Relaxed structures: In0.375Ga0.625As0.875Sb0.125/In0.0625Al0.9375As0.625Sb0.375 on InP(001)

Each layer is strained to the substrate's lattice, and an alloy is one quasirandom cell.

A superlattice of the two layers (Al22As35Ga15In11Sb13), relaxed in r2SCAN:
96
Lattice="8.3226 0 0 0 8.3226 0 0 0 35.1643" pbc="T T T"
In 4.173 0.079 0.838
Ga 4.183 4.085 0.849
In 8.309 0.016 0.91
In 8.308 4.138 0.906
As 2.201 4.126 2.336
As 6.124 4.128 2.343
As 2.1 0.022 2.45
As 6.22 0.022 2.449
Ga 2.137 6.204 3.717
Ga 6.193 6.208 3.683
Ga 2.118 2.11 3.803
Ga 6.207 2.108 3.763
As 8.298 6.139 4.976
As 8.293 2.183 5.088
As 4.194 6.235 5.118
As 4.196 2.077 5.201
Ga 4.246 4.193 6.519
Ga 8.224 4.207 6.484
Ga 4.247 8.28 6.525
In 8.241 8.282 6.504
Sb 2.065 4.234 7.958
As 6.241 4.251 7.953
Sb 2.178 8.241 8.083
As 6.142 8.223 8.063
In 6.202 2.109 9.495
Ga 6.205 6.201 9.485
Ga 2.107 6.192 9.65
In 2.111 2.121 9.696
As 8.287 6.233 10.884
As 4.189 6.131 10.995
As 8.267 2.072 11.087
As 4.212 2.186 11.201
Ga 4.181 4.214 12.558
In 8.309 4.21 12.55
In 4.173 8.266 12.557
In 8.31 8.258 12.556
As 2.184 4.197 14.017
As 6.142 4.202 14.019
As 2.081 8.297 14.136
As 6.243 8.294 14.13
Ga 2.122 2.12 15.408
Ga 6.209 2.118 15.361
Ga 6.225 6.214 15.439
Ga 2.111 6.21 15.478
As 8.293 2.203 16.686
As 4.201 2.09 16.81
As 8.298 6.138 16.78
As 4.201 6.238 16.856
Al 4.263 0.011 18.177
In 8.237 0.046 18.18
Al 8.214 4.133 18.2
Al 4.262 4.155 18.192
Sb 2.179 0.032 19.748
As 6.137 0.027 19.748
Sb 2.086 4.126 19.671
As 6.227 4.136 19.681
Al 6.218 6.232 21.044
Al 6.146 2.093 21.14
Al 2.081 6.22 21.226
Al 2.198 2.103 21.331
As 4.219 2.094 22.708
Sb 8.289 2.083 22.714
Sb 4.2 6.235 22.731
Sb 8.267 6.245 22.718
Al 4.181 0.119 24.189
Al 4.183 4.049 24.193
Al 8.312 0.009 24.313
Al 8.31 4.158 24.312
As 2.124 0.039 25.618
As 6.205 0.039 25.616
As 2.132 4.132 25.604
As 6.199 4.131 25.61
Al 2.216 6.239 26.94
Al 6.129 6.243 26.9
Al 2.103 2.095 27.036
Al 6.225 2.09 26.999
As 8.295 2.158 28.331
As 4.193 2.079 28.401
As 4.201 6.246 28.407
Sb 8.308 6.176 28.359
Al 4.253 0.008 29.776
Al 4.251 4.154 29.766
Al 8.203 4.038 29.882
In 8.233 0.112 29.955
Sb 2.105 4.112 31.296
As 6.182 4.119 31.305
Sb 2.234 0.04 31.436
As 6.068 0.033 31.425
Al 6.181 6.209 32.682
Al 6.08 2.112 32.807
Al 2.095 6.194 32.869
Al 2.256 2.129 33.005
Sb 8.286 2.077 34.261
Sb 8.254 6.24 34.295
As 4.22 2.19 34.444
Sb 4.19 6.139 34.411
